Relaxed point defects in Pt3GaGe5 (Imm2)

Each is one defect in a periodic cell, named by the atoms that it adds and removes. Nearby atoms may have rearranged, and its site needn't be the most stable one. Unless it was free, the lattice is the bulk crystal's, which may come from another functional.

One interstitial H atom (Ga5Ge25HPt15), relaxed in r2SCAN with the lattice free:
46
Lattice="6.3335 -6.4264 -3.038 12.6864 0.0315 -6.1154 8.37 -0.0015 5.9345" pbc="T T T"
Ge 15.076 -2.069 -6.38
Ge 12.678 -4.29 -6.073
Ge 16.93 -4.331 -6.111
H 13.532 -1.628 -5.75
Pt 16.875 -2.163 -4.641
Pt 12.511 -2.188 -4.507
Ge 21.046 -4.337 -3.183
Ge 12.614 -0.003 -3.153
Ge 16.835 -0.003 -3.207
Ga 10.575 -6.402 -3.071
Ge 12.617 -4.36 -3.101
Ge 8.421 -4.333 -3.088
Ge 16.826 -4.332 -3.146
Ge 14.745 -2.161 -3.123
Ge 18.979 -2.145 -3.143
Ge 8.4 0.01 -3.14
Ge 6.331 -2.181 -3.029
Ge 10.479 -2.164 -3.024
Pt 18.949 -4.263 -1.667
Pt 23.154 -4.259 -1.681
Pt 14.739 0.005 -1.664
Pt 18.941 0.002 -1.703
Pt 10.516 -4.291 -1.56
Pt 14.73 -4.269 -1.615
Pt 6.316 -0.029 -1.59
Pt 10.503 -0.015 -1.607
Pt 6.321 -4.293 -1.523
Ge 14.691 -2.083 -0.161
Ge 18.872 -2.077 -0.169
Ge 12.632 -4.302 -0.077
Ge 16.846 -4.244 -0.144
Ge 6.288 -2.101 -0.057
Ge 10.488 -2.1 -0.102
Ga 8.415 -0.015 -0.059
Ga 12.627 -0.002 -0.116
Ga 16.837 0.005 -0.137
Ge 8.421 -4.3 -0.028
Pt 16.855 -6.378 1.276
Pt 8.386 -2.178 1.441
Pt 12.609 -2.169 1.382
Pt 16.781 -2.15 1.364
Ga 14.688 -6.304 2.813
Ge 12.616 0.01 2.794
Ge 12.549 -4.341 2.89
Ge 10.508 -2.152 2.878
Ge 8.373 -0.003 2.853
